Relaxed structures: Fm-3m Mg2Si(111) on Fd-3m Si(110)

5 cells of Mg2Si(111) on 4 of Si(110), with [1-21] along [1-10]; the film is strained by −0.8% and −2.8% in the plane and +1.0% along its normal. The learned potential PET-MAD placed the film on the substrate, for up to three pairs of terminations. DFT then relaxed up to 6 Å on each side of the interface, with the rest of the substrate held and the rest of the film rigid, and the same atoms of each slab alone.

The interface (8 H, 70 Mg and 131 Si atoms), relaxed in r2SCAN+rVV10:
209
Lattice="-7.6806 0 0 -3.8403 -10.862 0 0 0 61.44" pbc="T T F"
H -7.673 -8.639 6.57
H -3.832 -8.639 6.57
H -9.589 -6.282 6.57
H -5.749 -6.282 6.57
H -7.673 -3.208 6.57
H -3.832 -3.208 6.57
H -5.749 -0.851 6.57
H -1.909 -0.851 6.57
Si -9.593 -10.842 7.786
Si -5.753 -10.842 7.786
Si -7.672 -9.507 7.787
Si -3.832 -9.507 7.787
Si -5.753 -5.411 7.786
Si -1.913 -5.411 7.786
Si -7.672 -4.076 7.787
Si -3.832 -4.076 7.787
Si -7.675 -8.139 9.686
Si -3.834 -8.139 9.686
Si -9.594 -6.785 9.685
Si -5.754 -6.785 9.685
Si -7.675 -2.708 9.686
Si -3.835 -2.708 9.686
Si -5.754 -1.354 9.685
Si -1.913 -1.354 9.685
Si -9.598 -10.858 11.6
Si -5.758 -10.858 11.6
Si -7.677 -9.503 11.599
Si -3.836 -9.503 11.599
Si -9.598 -5.427 11.6
Si -5.758 -5.427 11.6
Si -7.677 -4.072 11.599
Si -3.836 -4.072 11.599
Si -7.681 -8.146 13.513
Si -3.84 -8.146 13.513
Si -9.601 -6.789 13.513
Si -5.76 -6.789 13.513
Si -7.681 -2.716 13.513
Si -3.84 -2.716 13.513
Si -5.76 -1.358 13.513
Si -1.92 -1.358 13.513
Si -7.681 -9.504 15.433
Si -3.84 -9.504 15.433
Si -5.76 -5.431 15.433
Si -1.92 -5.431 15.433
Si -7.681 -4.073 15.433
Si -3.84 -4.073 15.433
Si -5.76 0 15.433
Si -1.92 0 15.433
Si -7.681 -8.146 17.354
Si -3.84 -8.146 17.354
Si -9.601 -6.789 17.354
Si -5.76 -6.789 17.354
Si -7.681 -2.716 17.354
Si -3.84 -2.716 17.354
Si -5.76 -1.358 17.354
Si -1.92 -1.358 17.354
Si -7.681 -9.504 19.274
Si -3.84 -9.504 19.274
Si -5.76 -5.431 19.274
Si -1.92 -5.431 19.274
Si -7.681 -4.073 19.274
Si -3.84 -4.073 19.274
Si -5.76 0 19.274
Si -1.92 0 19.274
Si -7.681 -8.146 21.194
Si -3.84 -8.146 21.194
Si -9.601 -6.789 21.194
Si -5.76 -6.789 21.194
Si -7.681 -2.716 21.194
Si -3.84 -2.716 21.194
Si -5.76 -1.358 21.194
Si -1.92 -1.358 21.194
Si -7.681 -9.504 23.114
Si -3.84 -9.504 23.114
Si -5.76 -5.431 23.114
Si -1.92 -5.431 23.114
Si -7.681 -4.073 23.114
Si -3.84 -4.073 23.114
Si -5.76 0 23.114
Si -1.92 0 23.114
Si -7.7 -8.124 25
Si -9.607 -6.761 25.038
Si -5.775 -6.787 25.028
Si -3.848 -2.719 25.048
Si -5.791 -1.39 25.016
Si -1.907 -1.373 25.027
Si -3.843 -8.126 25.076
Si -7.692 -2.773 25.12
Si -9.623 -10.843 26.88
Si -5.771 -10.791 26.874
Si -7.717 -9.495 26.882
Si -3.865 -4.125 26.949
Si -3.845 -9.457 27.044
Si -5.777 -5.476 26.985
Si -1.944 -5.47 27.007
Si -7.691 -4.096 27.144
Si -3.908 -2.601 28.693
Si -1.994 -1.344 28.695
Si -5.789 -6.99 28.758
Si -7.73 -8.25 28.859
Si -9.585 -6.816 28.927
Si -5.764 -1.172 28.877
Si -7.692 -2.551 29.042
Si -3.796 -8.221 29.145
Mg -8.906 -9.811 30.626
Mg -9.17 -5.051 30.902
Mg -5.066 -2.802 31.098
Mg -1.566 -0.497 31.065
Mg -5.291 -6.993 31.307
Si -3.866 -9.249 31.502
Si -7.781 -2.802 31.614
Si -7.797 -7.115 32.027
Si -3.923 -4.957 32.097
Si -3.919 -0.668 32.24
Mg -6.496 -0.586 32.729
Mg -2.61 -7.189 32.806
Mg -6.602 -9.285 32.88
Mg -6.546 -4.883 32.852
Mg -2.589 -2.823 32.883
Mg -3.965 -9.251 34.722
Mg -7.78 -7.092 34.721
Mg -3.95 -4.947 34.741
Mg -7.785 -2.75 34.756
Mg -3.947 -0.601 34.797
Si -2.662 -7.123 35.645
Si -6.541 -0.57 35.592
Si -6.482 -9.262 35.663
Si -6.514 -4.908 35.653
Si -2.635 -2.772 35.675
Mg -9.059 -9.272 36.581
Mg -5.218 -7.1 36.581
Mg -9.059 -4.928 36.581
Mg -5.218 -2.755 36.581
Mg -1.378 -0.583 36.581
Mg -6.51 -9.272 38.407
Mg -2.67 -7.1 38.407
Mg -6.51 -4.927 38.407
Mg -2.67 -2.755 38.407
Mg -6.51 -0.582 38.407
Si -9.063 -9.272 39.339
Si -5.223 -7.1 39.339
Si -9.063 -4.927 39.339
Si -5.223 -2.755 39.339
Si -1.383 -0.583 39.339
Mg -3.938 -9.272 40.268
Mg -7.778 -7.1 40.268
Mg -3.938 -4.928 40.268
Mg -7.778 -2.755 40.268
Mg -3.938 -0.583 40.268
Mg -9.071 -9.272 42.094
Mg -5.23 -7.1 42.094
Mg -9.071 -4.927 42.094
Mg -5.23 -2.755 42.094
Mg -1.39 -0.582 42.094
Si -3.943 -9.272 43.026
Si -7.783 -7.1 43.026
Si -3.943 -4.927 43.026
Si -7.783 -2.755 43.026
Si -3.943 -0.583 43.026
Mg -6.498 -9.272 43.955
Mg -2.658 -7.1 43.955
Mg -6.498 -4.928 43.955
Mg -2.658 -2.755 43.955
Mg -6.498 -0.583 43.955
Mg -3.95 -9.272 45.781
Mg -7.79 -7.1 45.781
Mg -3.95 -4.927 45.781
Mg -7.79 -2.755 45.781
Mg -3.95 -0.582 45.781
Si -6.503 -9.272 46.713
Si -2.663 -7.1 46.713
Si -6.503 -4.927 46.713
Si -2.663 -2.755 46.713
Si -6.503 -0.583 46.713
Mg -9.059 -9.272 47.642
Mg -5.218 -7.1 47.642
Mg -9.059 -4.928 47.642
Mg -5.218 -2.755 47.642
Mg -1.378 -0.583 47.642
Mg -6.51 -9.272 49.468
Mg -2.67 -7.1 49.468
Mg -6.51 -4.927 49.468
Mg -2.67 -2.755 49.468
Mg -6.51 -0.582 49.468
Si -9.062 -9.272 50.381
Si -5.222 -7.099 50.381
Si -9.062 -4.927 50.381
Si -5.222 -2.755 50.381
Si -1.382 -0.582 50.381
Mg -3.936 -9.272 51.326
Mg -7.776 -7.1 51.326
Mg -3.936 -4.928 51.326
Mg -7.776 -2.755 51.326
Mg -3.936 -0.583 51.326
Mg -9.07 -9.273 53.106
Mg -5.229 -7.1 53.106
Mg -9.07 -4.928 53.106
Mg -5.229 -2.756 53.106
Mg -1.389 -0.583 53.106
Si -3.948 -9.272 54.106
Si -7.789 -7.1 54.106
Si -3.948 -4.927 54.106
Si -7.789 -2.755 54.106
Si -3.948 -0.583 54.106
Mg -6.502 -9.271 54.84
Mg -2.662 -7.098 54.84
Mg -6.502 -4.926 54.84
Mg -2.662 -2.754 54.84
Mg -6.502 -0.581 54.84

The strained slab of Fm-3m Mg2Si(111) alone (70 Mg and 35 Si atoms), relaxed in r2SCAN+rVV10:
105
Lattice="-7.6806 0 0 -3.8403 -10.862 0 0 0 38.4" pbc="T T F"
Mg -9.093 -9.264 7.385
Mg -5.253 -7.091 7.385
Mg -9.093 -4.919 7.385
Mg -5.252 -2.747 7.385
Mg -1.412 -0.574 7.386
Si -3.968 -9.264 8.107
Si -7.808 -7.091 8.107
Si -3.968 -4.919 8.107
Si -7.808 -2.747 8.107
Si -3.968 -0.574 8.107
Mg -6.529 -9.263 9.097
Mg -2.689 -7.091 9.097
Mg -6.529 -4.919 9.097
Mg -2.689 -2.746 9.097
Mg -6.529 -0.574 9.097
Mg -3.981 -9.263 10.897
Mg -7.821 -7.091 10.897
Mg -3.981 -4.918 10.897
Mg -7.821 -2.746 10.897
Mg -3.981 -0.574 10.897
Si -6.536 -9.263 11.837
Si -2.695 -7.09 11.837
Si -6.536 -4.918 11.837
Si -2.695 -2.746 11.837
Si -6.536 -0.574 11.837
Mg -9.089 -9.263 12.761
Mg -5.249 -7.09 12.761
Mg -9.089 -4.918 12.761
Mg -5.249 -2.745 12.761
Mg -1.409 -0.573 12.761
Mg -6.541 -9.262 14.586
Mg -2.701 -7.09 14.586
Mg -6.541 -4.918 14.586
Mg -2.701 -2.745 14.586
Mg -6.541 -0.573 14.586
Si -9.094 -9.262 15.518
Si -5.254 -7.09 15.518
Si -9.094 -4.918 15.518
Si -5.254 -2.745 15.518
Si -1.414 -0.573 15.518
Mg -3.969 -9.263 16.447
Mg -7.809 -7.09 16.447
Mg -3.969 -4.918 16.447
Mg -7.809 -2.745 16.447
Mg -3.969 -0.573 16.447
Mg -9.101 -9.262 18.273
Mg -5.261 -7.09 18.273
Mg -9.101 -4.918 18.273
Mg -5.261 -2.745 18.273
Mg -1.421 -0.573 18.273
Si -3.974 -9.262 19.205
Si -7.814 -7.09 19.205
Si -3.974 -4.918 19.205
Si -7.814 -2.745 19.205
Si -3.974 -0.573 19.205
Mg -6.529 -9.263 20.134
Mg -2.689 -7.09 20.134
Mg -6.529 -4.918 20.134
Mg -2.689 -2.745 20.134
Mg -6.529 -0.573 20.134
Mg -3.981 -9.262 21.96
Mg -7.821 -7.09 21.96
Mg -3.981 -4.918 21.96
Mg -7.821 -2.745 21.96
Mg -3.981 -0.573 21.96
Si -6.534 -9.262 22.892
Si -2.694 -7.09 22.892
Si -6.534 -4.918 22.892
Si -2.694 -2.745 22.892
Si -6.534 -0.573 22.892
Mg -9.089 -9.263 23.821
Mg -5.249 -7.09 23.821
Mg -9.089 -4.918 23.821
Mg -5.249 -2.745 23.821
Mg -1.409 -0.573 23.821
Mg -6.541 -9.262 25.647
Mg -2.701 -7.09 25.647
Mg -6.541 -4.918 25.647
Mg -2.701 -2.745 25.647
Mg -6.541 -0.573 25.647
Si -9.093 -9.262 26.56
Si -5.253 -7.09 26.56
Si -9.093 -4.917 26.56
Si -5.253 -2.745 26.56
Si -1.413 -0.573 26.56
Mg -3.967 -9.263 27.505
Mg -7.807 -7.09 27.505
Mg -3.967 -4.918 27.505
Mg -7.807 -2.745 27.505
Mg -3.967 -0.573 27.505
Mg -9.1 -9.263 29.286
Mg -5.26 -7.091 29.286
Mg -9.1 -4.918 29.286
Mg -5.26 -2.746 29.286
Mg -1.42 -0.573 29.286
Si -3.979 -9.262 30.285
Si -7.819 -7.09 30.285
Si -3.979 -4.918 30.285
Si -7.819 -2.745 30.285
Si -3.979 -0.573 30.285
Mg -6.533 -9.261 31.02
Mg -2.692 -7.089 31.02
Mg -6.533 -4.916 31.02
Mg -2.692 -2.744 31.02
Mg -6.533 -0.572 31.02
